Relaxed point defects in MgZn3O4 (Pmn21)

Each is one defect in a periodic cell, named by the atoms that it adds and removes. Nearby atoms may have rearranged, and its site needn't be the most stable one. Unless it was free, the lattice is the bulk crystal's, which may come from another functional.

Li in place of one Zn atom (LiMg20O80Zn59, charge -1), relaxed in r2SCAN:
160
Lattice="-12.9727 0 0 -6.4863 -5.6164 10.3723 -6.4863 11.2328 5.1861" pbc="T T T"
O -12.974 0.925 1.995
O -9.722 0.929 1.975
O -6.484 0.937 1.994
O -3.243 0.942 1.977
O -14.591 3.755 1.987
O -11.365 3.762 1.991
O -8.086 3.759 1.988
O -4.878 3.757 1.987
Mg -12.957 -0.904 2.598
Zn -9.74 -0.901 2.59
Mg -6.493 -0.924 2.593
Zn -3.234 -0.937 2.593
Zn -14.547 1.864 2.592
Li -11.354 1.877 2.605
Zn -8.153 1.871 2.586
Zn -4.864 1.881 2.599
Zn -9.759 4.632 2.591
Mg -12.957 4.658 2.596
Mg -6.488 4.687 2.598
Zn -3.24 4.667 2.598
O -12.977 -0.944 4.571
O -9.728 -0.941 4.586
O -6.487 -0.937 4.56
O -3.244 -0.931 4.578
O -14.617 1.866 4.586
O -11.338 1.864 4.587
O -8.109 1.868 4.584
O -4.852 1.865 4.585
O -16.22 4.694 4.584
O -12.981 4.695 4.571
O -9.72 4.701 4.586
O -6.482 4.689 4.568
O -17.824 7.487 4.579
O -14.612 7.49 4.581
O -11.339 7.488 4.581
O -8.115 7.492 4.582
Mg -9.745 0.941 5.149
Zn -12.943 0.968 5.15
Zn -11.348 3.706 5.14
Zn -14.594 -1.879 5.187
Zn -11.352 -1.875 5.185
Zn -8.11 -1.879 5.187
Zn -4.866 -1.88 5.181
Mg -16.214 0.929 5.187
Zn -6.49 0.945 5.189
Zn -14.592 3.734 5.183
Zn -8.112 3.738 5.183
Zn -4.865 3.738 5.191
Mg -16.217 6.552 5.192
Zn -12.975 6.566 5.187
Mg -9.727 6.553 5.185
Zn -6.485 6.568 5.194
Zn -17.839 9.367 5.198
Zn -14.606 9.367 5.198
Zn -11.352 9.362 5.191
Zn -8.094 9.37 5.196
O -9.722 0.925 7.14
O -17.849 -1.869 7.159
O -14.585 -1.873 7.172
O -11.362 -1.872 7.174
O -8.091 -1.874 7.172
O -16.217 0.927 7.156
O -12.977 0.921 7.164
O -6.482 0.919 7.176
O -17.85 3.746 7.178
O -14.584 3.749 7.173
O -8.091 3.748 7.174
O -11.361 3.757 7.156
O -19.456 6.54 7.178
O -16.215 6.545 7.16
O -12.973 6.547 7.174
O -9.725 6.554 7.155
O -17.847 9.358 7.177
O -14.585 9.366 7.177
O -11.362 9.375 7.174
O -8.087 9.37 7.178
Zn -11.349 1.875 7.743
Zn -17.835 -3.744 7.776
Zn -14.601 -3.747 7.787
Zn -11.35 -3.744 7.787
Zn -8.1 -3.747 7.788
Zn -16.22 -0.956 7.788
Mg -12.974 -0.934 7.772
Zn -9.726 -0.949 7.774
Mg -6.481 -0.943 7.785
Zn -17.837 1.868 7.785
Zn -14.589 1.868 7.773
Zn -8.109 1.868 7.772
Mg -19.459 4.681 7.783
Zn -16.215 4.665 7.784
Mg -12.968 4.68 7.765
Zn -9.733 4.665 7.766
Zn -17.835 7.497 7.788
Zn -14.596 7.499 7.782
Zn -11.349 7.497 7.774
Zn -8.102 7.5 7.781
O -17.823 -3.751 9.738
O -19.456 -0.941 9.747
O -12.973 -0.937 9.743
O -11.338 1.86 9.744
O -12.974 4.676 9.737
O -14.613 -3.753 9.764
O -11.339 -3.756 9.769
O -8.113 -3.755 9.763
O -16.218 -0.934 9.763
O -9.729 -0.932 9.762
O -17.826 1.858 9.771
O -14.609 1.86 9.763
O -8.118 1.859 9.762
O -19.459 4.679 9.752
O -16.217 4.684 9.77
O -9.728 4.682 9.757
O -21.092 7.475 9.764
O -17.825 7.472 9.773
O -14.608 7.474 9.766
O -11.338 7.476 9.758
Zn -19.435 -4.653 10.433
Mg -16.233 -4.672 10.411
Zn -12.982 -4.663 10.388
Mg -9.72 -4.679 10.384
Zn -17.836 -1.901 10.43
Zn -14.6 -1.879 10.382
Zn -11.352 -1.879 10.375
Zn -8.103 -1.884 10.379
Zn -19.46 0.929 10.38
Mg -16.216 0.92 10.381
Zn -12.97 0.943 10.367
Mg -9.731 0.928 10.366
Zn -21.083 3.731 10.373
Zn -17.839 3.731 10.379
Zn -14.592 3.732 10.373
Zn -11.351 3.73 10.363
Mg -16.215 6.544 10.379
Mg -9.729 6.542 10.363
Zn -19.461 6.561 10.382
Zn -12.972 6.556 10.366
O -16.209 0.932 12.348
O -9.732 0.936 12.336
O -11.363 3.752 12.348
O -22.7 6.543 12.325
O -16.215 6.545 12.344
O -12.972 6.539 12.344
O -19.465 0.922 12.364
O -12.969 0.932 12.354
O -21.069 3.749 12.357
O -17.85 3.746 12.363
O -14.579 3.753 12.358
O -19.459 6.538 12.364
Zn -21.081 1.87 12.969
Zn -17.836 1.861 12.966
Zn -14.594 1.873 12.968
Zn -11.349 1.88 12.968
Zn -22.704 4.671 12.971
Mg -19.46 4.679 12.973
Zn -16.215 4.665 12.973
Mg -12.969 4.688 12.97
O -22.707 4.697 14.948
O -19.463 4.686 14.94
O -12.967 4.692 14.931
O -16.213 4.692 14.957
